Relaxed point defects in PbC2O6 (R-3)

Each is one defect in a periodic cell, named by the atoms that it adds and removes. Nearby atoms may have rearranged, and its site needn't be the most stable one. Unless it was free, the lattice is the bulk crystal's, which may come from another functional.

One interstitial He atom (C14HeO42Pb7), relaxed in r2SCAN with the lattice free:
64
Lattice="3.4666 4.8181 4.1393 8.3879 -0.7907 -7.269 -1.2576 7.7221 -6.2299" pbc="T T T"
Pb 7.124 6.932 -13.486
O 9.241 10.2 -10.128
He 2.931 7.325 -9.852
O 7.371 9.109 -9.626
O 6.895 6.067 -9.062
C 8.078 1.846 -8.792
O 7.435 2.957 -8.818
C 5.655 6.108 -8.732
O 5.049 7.235 -8.672
O 5.016 5.018 -8.499
Pb 8.276 7.598 -8.301
O 2.17 6.111 -7.884
O 9.641 9.138 -7.535
Pb 5.929 3.433 -7.288
O 6.761 10.252 -7.18
Pb 3.526 7.679 -7.135
O 9.179 6.036 -7.041
O 9.189 3.828 -6.778
C 8.553 4.944 -6.79
C 6.16 9.186 -6.802
O 6.813 8.083 -6.729
O 7.3 4.969 -6.51
O 4.922 9.229 -6.458
O 6.846 1.882 -6.031
O 4.434 6.095 -5.92
O 6.845 -0.326 -5.758
C 6.21 0.789 -5.806
O 4.45 3.881 -5.722
C 3.813 4.994 -5.686
C 1.346 9.264 -5.686
O 2.001 8.159 -5.634
O 2.568 5.01 -5.373
O -0.343 6.182 -4.945
O 10.927 5.569 -4.389
O 8.016 6.741 -3.962
C 9.239 2.486 -3.65
O 8.584 3.591 -3.702
C 6.772 6.757 -3.649
O 6.135 7.87 -3.612
O 3.739 12.077 -3.576
C 4.375 10.962 -3.529
O 6.151 5.655 -3.415
O 3.739 9.869 -3.302
O 5.663 2.522 -2.877
O 3.285 6.782 -2.825
O 3.772 3.668 -2.605
O 1.396 7.923 -2.556
C 4.425 2.565 -2.533
C 2.032 6.807 -2.545
O 1.406 5.715 -2.294
O 3.824 1.499 -2.156
Pb 7.059 4.072 -2.201
Pb 4.656 8.318 -2.047
O 0.943 2.613 -1.8
O 8.414 5.64 -1.451
Pb 2.308 4.153 -1.034
O 5.569 6.733 -0.836
O 5.537 4.516 -0.663
C 4.93 5.643 -0.604
O 3.15 8.794 -0.517
C 2.507 9.905 -0.543
O 3.69 5.684 -0.273
O 3.214 2.641 0.289
O 1.344 1.551 0.793
